Relaxed structures from a DFT study of interstitial Zr in Si (Fd-3m)

They can include metastable forms and reference structures, such as a clean host or a free molecule. Learned potentials proposed many of the starting structures, and made any amorphous part.

A periodic cell (Si216Zr, net moment 2 μB), relaxed in HSE06:
217
Lattice="16.3327 0 0 0 0 16.3327 0 -16.3327 0" pbc="T T T"
Si 6.124 -15.652 0.68
Si 0.705 -15.635 0.699
Si 3.411 -12.923 0.683
Si 8.828 -12.911 0.666
Si 14.308 -12.906 0.699
Si 0.687 -10.199 0.683
Si 6.121 -10.202 0.68
Si 11.569 -10.207 0.68
Si 3.409 -7.489 0.68
Si 8.843 -7.489 0.683
Si 14.292 -7.486 0.68
Si 0.7 -4.783 0.666
Si 6.122 -4.768 0.683
Si 11.559 -4.773 0.69
Si 8.838 -2.051 0.69
Si 3.404 -2.042 0.68
Si 11.491 -15.523 0.759
Si 14.421 -2.12 0.758
Si 4.766 -14.291 2.043
Si 15.657 -14.287 2.044
Si 2.043 -11.568 2.042
Si 7.477 -11.561 2.043
Si 12.936 -11.556 2.048
Si 4.764 -8.847 2.044
Si 10.207 -8.848 2.042
Si 15.653 -8.845 2.043
Si 2.05 -6.134 2.043
Si 7.486 -6.125 2.043
Si 12.925 -6.134 2.043
Si 4.763 -3.404 2.042
Si 10.207 -3.404 2.042
Si 2.055 -0.675 2.048
Si 7.477 -0.685 2.043
Si 10.139 -14.23 2.11
Si 15.713 -3.471 2.11
Si 12.925 -0.685 2.091
Si 3.411 -15.651 3.411
Si 8.822 -15.668 3.428
Si 14.299 -15.645 3.407
Si 0.682 -12.929 3.404
Si 6.124 -12.93 3.404
Si 11.583 -12.911 3.422
Si 3.403 -10.208 3.403
Si 8.847 -10.207 3.403
Si 14.292 -10.2 3.411
Si 0.681 -7.487 3.404
Si 6.125 -7.486 3.403
Si 11.567 -7.489 3.406
Si 3.404 -4.764 3.403
Si 8.847 -4.764 3.403
Si 14.275 -4.789 3.427
Si 11.559 -2.051 3.412
Si 0.7 -2.028 3.421
Si 6.121 -2.044 3.406
Si 2.043 -14.29 4.764
Si 7.473 -14.29 4.776
Si 12.935 -14.291 4.77
Si 4.763 -11.569 4.765
Si 10.206 -11.56 4.773
Si 15.653 -11.567 4.764
Si 2.042 -8.848 4.765
Si 7.485 -8.847 4.764
Si 12.93 -8.844 4.768
Si 4.764 -6.126 4.764
Si 10.206 -6.125 4.764
Si 15.654 -6.137 4.776
Si 2.05 -3.405 4.772
Si 7.486 -3.404 4.764
Si 12.925 -3.404 4.773
Si 4.767 -0.681 4.768
Si 10.207 -0.685 4.773
Si 15.653 -0.675 4.77
Si 0.684 -15.651 6.127
Si 6.117 -15.653 6.132
Si 11.57 -15.652 6.125
Si 3.402 -12.93 6.126
Si 8.846 -12.93 6.126
Si 14.293 -12.926 6.127
Si 0.681 -10.208 6.126
Si 6.125 -10.208 6.125
Si 11.57 -10.202 6.128
Si 3.403 -7.486 6.125
Si 8.847 -7.486 6.124
Si 14.29 -7.493 6.132
Si 0.681 -4.765 6.126
Si 6.125 -4.764 6.124
Si 11.567 -4.768 6.128
Si 3.409 -2.041 6.128
Si 8.843 -2.044 6.128
Si 14.292 -2.041 6.125
Si 4.761 -14.29 7.489
Si 10.206 -14.291 7.483
Si 15.653 -14.291 7.486
Si 2.042 -11.569 7.486
Si 7.485 -11.569 7.486
Si 12.93 -11.565 7.483
Si 4.764 -8.847 7.486
Si 10.205 -8.847 7.486
Si 15.654 -8.85 7.489
Si 2.042 -6.126 7.486
Si 7.485 -6.126 7.485
Si 12.93 -6.129 7.483
Si 4.764 -3.405 7.486
Si 10.207 -3.404 7.487
Si 15.653 -3.404 7.483
Si 2.046 -0.681 7.483
Si 7.481 -0.681 7.483
Si 12.93 -0.681 7.485
Si 3.404 -15.654 8.845
Si 8.839 -15.651 8.838
Si 14.291 -15.653 8.845
Si 0.68 -12.931 8.846
Si 6.124 -12.93 8.847
Si 11.567 -12.923 8.838
Si 3.403 -10.208 8.847
Si 8.846 -10.208 8.847
Si 14.29 -10.206 8.845
Si 0.681 -7.487 8.847
Si 6.125 -7.486 8.847
Si 11.57 -7.489 8.841
Si 3.403 -4.765 8.847
Si 8.847 -4.764 8.846
Si 14.292 -4.772 8.838
Si 0.688 -2.044 8.838
Si 6.122 -2.041 8.841
Si 11.569 -2.042 8.846
Si 2.047 -14.291 10.203
Si 7.485 -14.29 10.206
Si 12.924 -14.285 10.195
Si 4.763 -11.569 10.208
Si 10.208 -11.568 10.206
Si 15.653 -11.564 10.203
Si 2.042 -8.847 10.208
Si 7.485 -8.848 10.207
Si 12.93 -8.844 10.203
Si 4.763 -6.126 10.207
Si 10.206 -6.134 10.199
Si 15.653 -6.126 10.206
Si 2.043 -3.403 10.206
Si 7.477 -3.405 10.199
Si 12.936 -3.409 10.195
Si 4.767 -0.681 10.203
Si 10.201 -0.675 10.195
Si 15.658 -0.686 10.195
Si 11.55 -15.635 11.544
Si 11.583 -4.783 11.55
Si 14.309 -2.061 11.544
Si 8.828 -2.028 11.55
Si 0.696 -15.669 11.554
Si 6.122 -15.651 11.565
Si 3.403 -12.931 11.569
Si 8.845 -12.929 11.567
Si 14.275 -12.915 11.554
Si 0.68 -10.208 11.569
Si 6.124 -10.208 11.569
Si 11.567 -10.199 11.562
Si 3.402 -7.487 11.569
Si 8.846 -7.487 11.568
Si 14.293 -7.489 11.565
Si 0.682 -4.765 11.567
Si 6.124 -4.765 11.568
Si 3.411 -2.044 11.562
Si 12.911 -0.699 12.818
Si 4.763 -14.291 12.929
Si 10.206 -14.287 12.925
Si 15.704 -14.24 12.879
Si 2.047 -11.564 12.929
Si 7.485 -11.567 12.929
Si 12.924 -11.556 12.924
Si 4.761 -8.85 12.928
Si 10.206 -8.845 12.929
Si 15.653 -8.847 12.929
Si 2.043 -6.126 12.929
Si 7.473 -6.137 12.928
Si 12.935 -6.131 12.929
Si 10.14 -3.471 12.869
Si 4.766 -3.404 12.929
Si 15.657 -3.405 12.925
Si 2.055 -0.686 12.924
Si 7.479 -0.675 12.929
Si 14.368 -15.577 14.214
Si 11.491 -2.119 14.161
Si 3.405 -15.653 14.291
Si 8.843 -15.645 14.283
Si 0.696 -12.915 14.307
Si 6.122 -12.926 14.289
Si 11.55 -12.906 14.274
Si 3.404 -10.206 14.293
Si 8.839 -10.2 14.29
Si 14.291 -10.206 14.291
Si 0.684 -7.489 14.289
Si 6.118 -7.493 14.292
Si 11.57 -7.486 14.291
Si 3.411 -4.772 14.29
Si 8.822 -4.789 14.307
Si 14.299 -4.768 14.283
Si 0.705 -2.06 14.273
Si 6.124 -2.041 14.291
Si 7.479 -14.291 15.647
Si 10.202 -11.556 15.646
Si 15.653 -6.131 15.647
Si 2.055 -3.409 15.646
Zr 12.94 -0.671 15.643
Si 2.055 -14.285 15.658
Si 12.911 -14.181 15.671
Si 4.766 -11.565 15.652
Si 15.658 -11.556 15.658
Si 2.046 -8.844 15.652
Si 7.481 -8.844 15.652
Si 12.93 -8.846 15.652
Si 4.767 -6.129 15.652
Si 10.207 -6.134 15.657
Si 12.925 -3.452 15.657
Si 7.477 -3.404 15.657
Si 4.765 -0.681 15.652
Si 10.159 -0.685 15.657
Si 15.764 -0.7 15.671

A periodic cell (Si216Zr, charge +1, net moment 3 μB), relaxed in HSE06:
217
Lattice="16.3327 0 0 0 0 16.3327 0 -16.3327 0" pbc="T T T"
Si 6.121 -15.652 0.681
Si 0.702 -15.635 0.698
Si 3.409 -12.924 0.684
Si 8.823 -12.907 0.666
Si 14.308 -12.909 0.698
Si 0.687 -10.202 0.684
Si 6.119 -10.203 0.68
Si 11.568 -10.204 0.681
Si 3.408 -7.491 0.68
Si 8.84 -7.492 0.684
Si 14.292 -7.49 0.681
Si 0.704 -4.787 0.666
Si 6.119 -4.771 0.684
Si 11.551 -4.785 0.698
Si 8.826 -2.059 0.698
Si 3.406 -2.043 0.681
Si 11.472 -15.556 0.777
Si 14.388 -2.138 0.777
Si 4.764 -14.289 2.044
Si 15.657 -14.286 2.047
Si 2.043 -11.567 2.043
Si 7.475 -11.558 2.046
Si 12.932 -11.556 2.047
Si 4.763 -8.847 2.045
Si 10.206 -8.848 2.044
Si 15.654 -8.846 2.044
Si 2.053 -6.136 2.046
Si 7.484 -6.127 2.043
Si 12.927 -6.139 2.047
Si 4.763 -3.405 2.044
Si 10.202 -3.408 2.047
Si 2.055 -0.678 2.047
Si 7.472 -0.683 2.047
Si 10.136 -14.219 2.114
Si 15.724 -3.475 2.114
Si 12.93 -0.681 2.128
Si 8.823 -15.667 3.426
Si 3.409 -15.649 3.409
Si 14.308 -15.635 3.424
Si 0.684 -12.926 3.407
Si 6.122 -12.929 3.404
Si 11.584 -12.907 3.426
Si 3.403 -10.208 3.404
Si 8.845 -10.206 3.404
Si 14.294 -10.202 3.409
Si 0.682 -7.488 3.404
Si 6.124 -7.487 3.404
Si 11.566 -7.492 3.409
Si 3.405 -4.765 3.404
Si 8.843 -4.768 3.407
Si 14.276 -4.787 3.426
Si 11.552 -2.059 3.424
Si 0.704 -2.027 3.426
Si 6.119 -2.045 3.409
Si 2.043 -14.29 4.766
Si 7.475 -14.287 4.775
Si 12.932 -14.286 4.777
Si 4.763 -11.568 4.765
Si 10.204 -11.558 4.775
Si 15.654 -11.567 4.766
Si 2.043 -8.848 4.765
Si 7.484 -8.846 4.765
Si 12.93 -8.847 4.769
Si 4.764 -6.127 4.765
Si 10.206 -6.127 4.766
Si 15.656 -6.136 4.775
Si 2.053 -3.407 4.775
Si 7.484 -3.404 4.766
Si 12.927 -3.408 4.777
Si 4.764 -0.681 4.769
Si 10.203 -0.683 4.777
Si 15.657 -0.678 4.777
Si 6.119 -15.653 6.13
Si 11.568 -15.652 6.129
Si 0.687 -15.649 6.131
Si 3.403 -12.929 6.126
Si 8.845 -12.929 6.127
Si 14.294 -12.924 6.131
Si 0.682 -10.207 6.126
Si 6.124 -10.208 6.125
Si 11.569 -10.203 6.13
Si 3.403 -7.487 6.125
Si 8.845 -7.487 6.126
Si 14.29 -7.491 6.13
Si 0.682 -4.765 6.127
Si 6.124 -4.766 6.126
Si 11.566 -4.771 6.131
Si 3.408 -2.041 6.13
Si 8.84 -2.045 6.131
Si 14.292 -2.043 6.129
Si 4.764 -14.288 7.486
Si 10.206 -14.289 7.485
Si 15.654 -14.289 7.486
Si 2.043 -11.568 7.485
Si 7.484 -11.568 7.487
Si 12.93 -11.564 7.486
Si 4.764 -8.847 7.486
Si 10.205 -8.847 7.486
Si 15.655 -8.847 7.486
Si 2.043 -6.127 7.487
Si 7.484 -6.127 7.485
Si 12.93 -6.13 7.486
Si 4.763 -3.406 7.486
Si 10.206 -3.405 7.486
Si 15.654 -3.405 7.485
Si 2.046 -0.681 7.486
Si 7.481 -0.681 7.486
Si 12.93 -0.681 7.486
Si 3.408 -15.653 8.842
Si 14.292 -15.652 8.843
Si 8.84 -15.649 8.841
Si 0.682 -12.929 8.845
Si 6.124 -12.929 8.846
Si 11.566 -12.924 8.841
Si 3.403 -10.208 8.846
Si 8.845 -10.208 8.846
Si 14.29 -10.203 8.842
Si 0.682 -7.487 8.846
Si 6.124 -7.487 8.847
Si 11.569 -7.491 8.842
Si 3.403 -4.765 8.846
Si 8.845 -4.765 8.845
Si 14.294 -4.771 8.841
Si 0.687 -2.045 8.841
Si 6.119 -2.041 8.842
Si 11.568 -2.043 8.843
Si 2.053 -14.287 10.197
Si 7.484 -14.29 10.206
Si 12.927 -14.286 10.194
Si 4.764 -11.568 10.206
Si 10.206 -11.567 10.206
Si 15.656 -11.558 10.197
Si 2.043 -8.846 10.206
Si 7.484 -8.848 10.206
Si 12.93 -8.847 10.203
Si 4.763 -6.127 10.206
Si 10.204 -6.136 10.197
Si 15.653 -6.127 10.206
Si 2.043 -3.404 10.206
Si 7.474 -3.407 10.197
Si 12.932 -3.408 10.194
Si 4.763 -0.681 10.203
Si 10.203 -0.678 10.194
Si 15.657 -0.683 10.194
Si 0.704 -15.667 11.546
Si 11.551 -15.635 11.548
Si 14.276 -12.907 11.546
Si 11.584 -4.787 11.546
Si 14.308 -2.059 11.548
Si 8.823 -2.027 11.546
Si 6.119 -15.649 11.562
Si 3.405 -12.929 11.568
Si 8.843 -12.926 11.565
Si 0.682 -10.206 11.568
Si 6.124 -10.207 11.568
Si 11.566 -10.202 11.563
Si 3.403 -7.487 11.568
Si 8.845 -7.488 11.568
Si 14.294 -7.492 11.563
Si 0.684 -4.768 11.565
Si 6.122 -4.765 11.568
Si 3.408 -2.045 11.563
Si 12.93 -0.681 12.844
Si 4.763 -14.289 12.928
Si 10.202 -14.286 12.925
Si 15.724 -14.219 12.858
Si 2.053 -11.558 12.926
Si 7.484 -11.567 12.929
Si 12.927 -11.556 12.925
Si 4.764 -8.847 12.927
Si 10.206 -8.846 12.928
Si 15.654 -8.848 12.928
Si 2.043 -6.127 12.929
Si 7.474 -6.136 12.926
Si 12.932 -6.139 12.925
Si 10.135 -3.475 12.858
Si 4.764 -3.405 12.928
Si 15.657 -3.408 12.925
Si 2.055 -0.683 12.925
Si 7.472 -0.678 12.925
Si 14.388 -15.556 14.195
Si 11.472 -2.138 14.195
Si 3.406 -15.652 14.291
Si 8.826 -15.635 14.274
Si 0.704 -12.907 14.306
Si 6.119 -12.924 14.288
Si 11.552 -12.909 14.274
Si 3.408 -10.203 14.292
Si 8.84 -10.202 14.288
Si 14.292 -10.204 14.29
Si 0.687 -7.492 14.288
Si 6.119 -7.491 14.292
Si 11.568 -7.49 14.291
Si 3.408 -4.771 14.288
Si 8.823 -4.787 14.306
Si 14.308 -4.785 14.274
Si 0.702 -2.059 14.274
Si 6.121 -2.043 14.29
Si 7.472 -14.286 15.65
Si 10.203 -11.556 15.65
Si 15.657 -6.139 15.65
Si 2.055 -3.408 15.65
Si 2.055 -14.286 15.655
Si 12.93 -14.205 15.652
Si 4.763 -11.564 15.652
Si 15.657 -11.556 15.655
Si 2.046 -8.847 15.652
Si 7.481 -8.847 15.652
Si 12.93 -8.847 15.652
Si 4.763 -6.13 15.652
Si 10.203 -6.139 15.655
Si 12.93 -3.489 15.652
Si 7.472 -3.408 15.655
Si 4.764 -0.681 15.652
Si 10.122 -0.681 15.652
Zr 12.93 -0.681 15.652
Si 15.738 -0.681 15.652

A periodic cell (Si216Zr, charge +2, net moment 2 μB), relaxed in HSE06:
217
Lattice="16.3327 0 0 0 0 16.3327 0 -16.3327 0" pbc="T T T"
Si 6.118 -15.651 0.682
Si 0.716 -15.624 0.709
Si 3.412 -12.92 0.685
Si 8.82 -12.904 0.663
Si 14.319 -12.894 0.709
Si 0.691 -10.199 0.685
Si 6.121 -10.201 0.68
Si 11.568 -10.201 0.683
Si 3.409 -7.49 0.68
Si 8.84 -7.49 0.685
Si 14.292 -7.492 0.682
Si 0.707 -4.79 0.663
Si 6.121 -4.77 0.685
Si 11.551 -4.781 0.696
Si 8.829 -2.06 0.696
Si 3.409 -2.042 0.683
Si 11.516 -15.538 0.796
Si 14.406 -2.094 0.796
Si 4.764 -14.288 2.045
Si 2.046 -11.564 2.044
Si 7.473 -11.557 2.048
Si 4.764 -8.846 2.045
Si 10.204 -8.846 2.044
Si 15.655 -8.847 2.045
Si 2.054 -6.137 2.048
Si 7.484 -6.127 2.044
Si 12.931 -6.139 2.044
Si 4.764 -3.406 2.044
Si 10.202 -3.409 2.049
Si 7.472 -0.68 2.044
Si 15.664 -14.279 2.054
Si 10.126 -14.219 2.114
Si 12.93 -11.55 2.052
Si 15.724 -3.485 2.114
Si 2.061 -0.68 2.052
Si 12.932 -0.678 2.162
Si 8.821 -15.67 3.429
Si 3.412 -15.648 3.413
Si 14.319 -15.624 3.439
Si 0.69 -12.92 3.413
Si 6.122 -12.928 3.405
Si 11.584 -12.909 3.424
Si 3.405 -10.206 3.406
Si 8.844 -10.205 3.404
Si 14.295 -10.199 3.413
Si 0.683 -7.489 3.405
Si 6.124 -7.487 3.405
Si 11.564 -7.49 3.408
Si 3.405 -4.766 3.404
Si 8.841 -4.769 3.409
Si 14.274 -4.79 3.429
Si 11.544 -2.066 3.436
Si 0.701 -2.027 3.424
Si 6.121 -2.046 3.408
Si 2.046 -14.289 4.769
Si 7.473 -14.285 4.776
Si 12.93 -14.281 4.783
Si 4.763 -11.567 4.767
Si 10.202 -11.56 4.773
Si 15.654 -11.564 4.769
Si 2.044 -8.847 4.767
Si 7.483 -8.847 4.765
Si 12.929 -8.844 4.769
Si 4.764 -6.127 4.765
Si 10.206 -6.127 4.767
Si 15.658 -6.137 4.776
Si 2.05 -3.409 4.773
Si 7.483 -3.404 4.767
Si 12.93 -3.41 4.783
Si 4.767 -0.681 4.769
Si 10.2 -0.68 4.783
Si 15.662 -0.68 4.784
Si 6.121 -15.653 6.132
Si 11.568 -15.65 6.132
Si 0.691 -15.648 6.134
Si 3.405 -12.927 6.127
Si 8.844 -12.929 6.128
Si 14.295 -12.92 6.134
Si 0.683 -10.206 6.127
Si 6.124 -10.207 6.126
Si 11.57 -10.206 6.127
Si 3.403 -7.486 6.126
Si 8.844 -7.488 6.125
Si 14.29 -7.49 6.132
Si 0.682 -4.766 6.128
Si 6.123 -4.766 6.125
Si 11.565 -4.772 6.133
Si 3.405 -2.041 6.127
Si 8.838 -2.046 6.133
Si 14.293 -2.042 6.132
Si 4.764 -14.288 7.487
Si 10.204 -14.289 7.487
Si 15.655 -14.288 7.486
Si 2.044 -11.567 7.486
Si 7.483 -11.568 7.486
Si 12.929 -11.564 7.489
Si 10.203 -8.851 7.482
Si 4.763 -8.847 7.486
Si 15.655 -8.846 7.487
Si 2.043 -6.127 7.486
Si 7.482 -6.128 7.483
Si 12.93 -6.129 7.488
Si 4.76 -3.407 7.482
Si 10.204 -3.406 7.486
Si 15.654 -3.406 7.487
Si 2.047 -0.681 7.489
Si 7.481 -0.681 7.488
Si 12.93 -0.681 7.486
Si 3.409 -15.653 8.843
Si 14.292 -15.651 8.841
Si 8.84 -15.648 8.843
Si 0.683 -12.928 8.844
Si 6.124 -12.928 8.846
Si 11.564 -12.925 8.844
Si 3.403 -10.207 8.847
Si 8.844 -10.208 8.845
Si 14.29 -10.201 8.843
Si 0.682 -7.487 8.846
Si 6.123 -7.487 8.846
Si 11.569 -7.496 8.837
Si 3.402 -4.766 8.845
Si 8.843 -4.767 8.841
Si 14.295 -4.77 8.843
Si 0.685 -2.046 8.844
Si 6.114 -2.041 8.837
Si 11.567 -2.044 8.84
Si 2.054 -14.285 10.196
Si 7.484 -14.289 10.206
Si 12.931 -14.289 10.194
Si 4.764 -11.568 10.206
Si 10.206 -11.566 10.206
Si 15.658 -11.557 10.196
Si 2.043 -8.847 10.206
Si 7.482 -8.85 10.205
Si 12.93 -8.845 10.204
Si 4.761 -6.128 10.205
Si 10.199 -6.144 10.189
Si 15.654 -6.127 10.206
Si 2.044 -3.404 10.206
Si 7.466 -3.412 10.189
Si 12.928 -3.407 10.193
Si 4.765 -0.681 10.204
Si 10.204 -0.682 10.193
Si 15.654 -0.68 10.194
Si 0.706 -15.67 11.543
Si 14.274 -12.904 11.543
Si 11.585 -4.799 11.534
Si 8.811 -2.026 11.534
Si 6.121 -15.648 11.563
Si 11.551 -15.637 11.551
Si 3.405 -12.929 11.567
Si 8.841 -12.924 11.564
Si 0.682 -10.205 11.567
Si 6.123 -10.208 11.567
Si 11.565 -10.2 11.561
Si 3.402 -7.488 11.567
Si 8.843 -7.492 11.566
Si 14.295 -7.49 11.563
Si 0.687 -4.769 11.564
Si 6.119 -4.767 11.566
Si 14.306 -2.06 11.551
Si 3.41 -2.046 11.561
Si 15.724 -14.219 12.848
Si 10.1 -3.511 12.822
Si 4.764 -14.289 12.927
Si 10.202 -14.284 12.924
Si 2.05 -11.56 12.924
Si 7.483 -11.566 12.929
Si 12.93 -11.55 12.923
Si 4.76 -8.851 12.926
Si 10.204 -8.847 12.927
Si 15.654 -8.846 12.927
Si 2.044 -6.127 12.929
Si 7.466 -6.144 12.921
Si 12.928 -6.14 12.926
Si 4.763 -3.406 12.927
Si 15.659 -3.409 12.924
Si 2.061 -0.68 12.923
Si 7.47 -0.682 12.926
Si 12.906 -0.705 12.864
Si 14.406 -15.538 14.238
Si 11.438 -2.173 14.16
Si 3.409 -15.65 14.291
Si 8.829 -15.637 14.273
Si 0.701 -12.909 14.306
Si 6.121 -12.925 14.287
Si 11.544 -12.897 14.267
Si 3.405 -10.206 14.292
Si 8.838 -10.2 14.287
Si 14.293 -10.201 14.291
Si 0.685 -7.49 14.287
Si 6.114 -7.496 14.292
Si 11.567 -7.493 14.29
Si 3.41 -4.772 14.287
Si 8.811 -4.799 14.307
Si 14.306 -4.781 14.273
Si 0.714 -2.066 14.267
Si 6.118 -2.044 14.29
Si 12.906 -3.469 15.628
Si 10.141 -0.705 15.628
Zr 12.923 -0.688 15.645
Si 2.061 -14.281 15.653
Si 7.472 -14.289 15.653
Si 12.932 -14.171 15.655
Si 4.767 -11.564 15.652
Si 10.2 -11.55 15.653
Si 15.662 -11.55 15.653
Si 2.047 -8.844 15.652
Si 7.481 -8.845 15.652
Si 12.93 -8.847 15.652
Si 4.765 -6.129 15.652
Si 10.204 -6.14 15.651
Si 15.654 -6.139 15.653
Si 2.061 -3.41 15.653
Si 7.47 -3.407 15.651
Si 4.764 -0.681 15.652
Si 15.772 -0.678 15.655

A periodic cell (Si216Zr, charge +2, net moment 2 μB), relaxed in HSE06:
217
Lattice="16.3327 0 0 0 0 16.3327 0 -16.3327 0" pbc="T T T"
Si 6.118 -15.652 0.682
Si 0.699 -15.634 0.696
Si 3.407 -12.924 0.684
Si 8.821 -12.904 0.663
Si 14.31 -12.913 0.696
Si 0.687 -10.204 0.684
Si 6.118 -10.204 0.679
Si 11.568 -10.202 0.681
Si 3.407 -7.493 0.679
Si 8.837 -7.495 0.684
Si 14.292 -7.493 0.682
Si 0.707 -4.79 0.663
Si 6.116 -4.774 0.684
Si 11.541 -4.8 0.708
Si 8.811 -2.07 0.708
Si 3.409 -2.043 0.681
Si 11.454 -15.6 0.795
Si 14.345 -2.156 0.795
Si 4.763 -14.288 2.044
Si 15.658 -14.285 2.048
Si 2.044 -11.567 2.044
Si 7.474 -11.557 2.047
Si 12.93 -11.555 2.043
Si 4.763 -8.848 2.044
Si 10.205 -8.847 2.044
Si 15.656 -8.848 2.044
Si 2.054 -6.137 2.047
Si 7.481 -6.13 2.043
Si 4.764 -3.406 2.044
Si 2.056 -0.682 2.043
Si 10.136 -14.209 2.113
Si 12.93 -6.145 2.051
Si 15.735 -3.475 2.113
Si 10.196 -3.415 2.053
Si 7.467 -0.681 2.051
Si 12.928 -0.683 2.162
Si 8.826 -15.667 3.423
Si 3.407 -15.648 3.407
Si 14.316 -15.628 3.436
Si 0.686 -12.925 3.409
Si 6.122 -12.928 3.404
Si 11.587 -12.904 3.428
Si 3.404 -10.207 3.404
Si 8.845 -10.205 3.404
Si 14.296 -10.205 3.407
Si 0.683 -7.489 3.404
Si 6.123 -7.489 3.405
Si 11.565 -7.495 3.412
Si 3.406 -4.766 3.405
Si 8.837 -4.774 3.412
Si 14.277 -4.785 3.423
Si 11.541 -2.07 3.438
Si 0.707 -2.025 3.428
Si 6.116 -2.046 3.412
Si 2.044 -14.29 4.766
Si 7.477 -14.285 4.772
Si 12.93 -14.284 4.782
Si 4.764 -11.567 4.765
Si 10.203 -11.557 4.775
Si 15.654 -11.567 4.766
Si 12.931 -8.85 4.768
Si 2.044 -8.848 4.765
Si 7.484 -8.847 4.766
Si 4.764 -6.128 4.766
Si 10.206 -6.13 4.768
Si 15.659 -6.134 4.772
Si 2.054 -3.409 4.775
Si 7.481 -3.405 4.768
Si 12.93 -3.413 4.783
Si 4.761 -0.68 4.768
Si 10.198 -0.681 4.783
Si 15.66 -0.681 4.782
Si 6.123 -15.653 6.127
Si 11.567 -15.652 6.131
Si 0.689 -15.648 6.132
Si 3.405 -12.928 6.124
Si 8.846 -12.928 6.127
Si 14.295 -12.922 6.132
Si 0.683 -10.206 6.124
Si 6.124 -10.208 6.125
Si 11.57 -10.204 6.131
Si 3.403 -7.487 6.125
Si 8.844 -7.489 6.127
Si 14.291 -7.488 6.127
Si 0.683 -4.766 6.127
Si 6.123 -4.767 6.127
Si 11.565 -4.774 6.134
Si 3.407 -2.041 6.131
Si 8.837 -2.046 6.134
Si 14.292 -2.044 6.131
Si 4.768 -14.287 7.481
Si 10.206 -14.288 7.486
Si 15.656 -14.288 7.485
Si 2.045 -11.566 7.482
Si 7.485 -11.567 7.486
Si 12.93 -11.565 7.487
Si 4.764 -8.847 7.485
Si 10.205 -8.848 7.486
Si 15.657 -8.843 7.481
Si 2.044 -6.127 7.486
Si 7.484 -6.128 7.485
Si 12.931 -6.13 7.489
Si 4.763 -3.406 7.486
Si 10.205 -3.406 7.486
Si 15.656 -3.405 7.486
Si 2.046 -0.681 7.487
Si 7.481 -0.68 7.489
Si 12.93 -0.681 7.486
Si 3.413 -15.653 8.836
Si 14.293 -15.651 8.839
Si 8.842 -15.648 8.843
Si 0.684 -12.927 8.841
Si 6.125 -12.928 8.845
Si 11.565 -12.924 8.842
Si 3.404 -10.207 8.845
Si 8.845 -10.207 8.846
Si 14.291 -10.198 8.836
Si 0.683 -7.486 8.845
Si 6.124 -7.487 8.846
Si 11.57 -7.493 8.842
Si 3.404 -4.766 8.846
Si 8.845 -4.766 8.843
Si 14.296 -4.769 8.843
Si 0.687 -2.046 8.842
Si 6.118 -2.041 8.842
Si 11.568 -2.043 8.84
Si 2.061 -14.283 10.188
Si 7.484 -14.29 10.205
Si 12.932 -14.287 10.192
Si 4.767 -11.566 10.204
Si 10.206 -11.567 10.206
Si 15.661 -11.55 10.188
Si 2.045 -8.844 10.204
Si 7.485 -8.848 10.205
Si 12.93 -8.849 10.203
Si 4.764 -6.127 10.205
Si 10.202 -6.137 10.195
Si 15.654 -6.128 10.205
Si 2.044 -3.405 10.206
Si 7.474 -3.409 10.195
Si 12.93 -3.405 10.193
Si 4.762 -0.681 10.203
Si 10.206 -0.682 10.193
Si 15.656 -0.679 10.192
Si 0.716 -15.669 11.533
Si 14.275 -12.895 11.533
Si 11.587 -4.79 11.542
Si 8.821 -2.025 11.542
Si 6.117 -15.648 11.56
Si 11.554 -15.634 11.551
Si 3.409 -12.927 11.565
Si 8.841 -12.925 11.563
Si 0.684 -10.203 11.565
Si 6.125 -10.206 11.566
Si 11.565 -10.204 11.562
Si 3.405 -7.486 11.566
Si 8.846 -7.489 11.566
Si 14.295 -7.494 11.56
Si 0.686 -4.77 11.563
Si 6.122 -4.766 11.566
Si 14.309 -2.057 11.551
Si 3.407 -2.046 11.562
Si 15.76 -14.184 12.822
Si 10.136 -3.475 12.847
Si 4.764 -14.288 12.926
Si 10.201 -14.285 12.924
Si 7.484 -11.567 12.928
Si 12.932 -11.554 12.926
Si 2.061 -11.55 12.921
Si 4.768 -8.843 12.925
Si 10.206 -8.848 12.926
Si 15.656 -8.847 12.926
Si 2.044 -6.128 12.928
Si 7.477 -6.134 12.923
Si 12.93 -6.144 12.922
Si 4.763 -3.405 12.926
Si 15.658 -3.41 12.924
Si 2.057 -0.679 12.926
Si 7.467 -0.681 12.922
Si 12.954 -0.657 12.863
Si 14.422 -15.521 14.16
Si 11.454 -2.156 14.238
Si 3.41 -15.651 14.289
Si 8.814 -15.628 14.266
Si 0.716 -12.895 14.307
Si 6.117 -12.922 14.287
Si 11.554 -12.913 14.273
Si 3.413 -10.198 14.291
Si 8.842 -10.205 14.286
Si 14.293 -10.201 14.289
Si 0.689 -7.494 14.287
Si 6.123 -7.488 14.291
Si 11.567 -7.493 14.29
Si 3.407 -4.769 14.286
Si 8.826 -4.785 14.305
Si 14.316 -4.797 14.266
Si 0.699 -2.057 14.273
Si 6.118 -2.044 14.29
Si 12.954 -14.225 15.628
Zr 12.937 -0.674 15.644
Si 15.719 -0.657 15.628
Si 2.057 -14.287 15.65
Si 7.467 -14.284 15.652
Si 4.762 -11.565 15.652
Si 10.206 -11.555 15.652
Si 15.656 -11.554 15.65
Si 7.481 -8.85 15.651
Si 2.046 -8.849 15.652
Si 12.93 -8.847 15.652
Si 4.761 -6.13 15.651
Si 10.198 -6.145 15.652
Si 15.66 -6.144 15.652
Si 12.928 -3.523 15.654
Si 2.056 -3.405 15.652
Si 7.467 -3.413 15.652
Si 4.764 -0.681 15.652
Si 10.088 -0.683 15.654
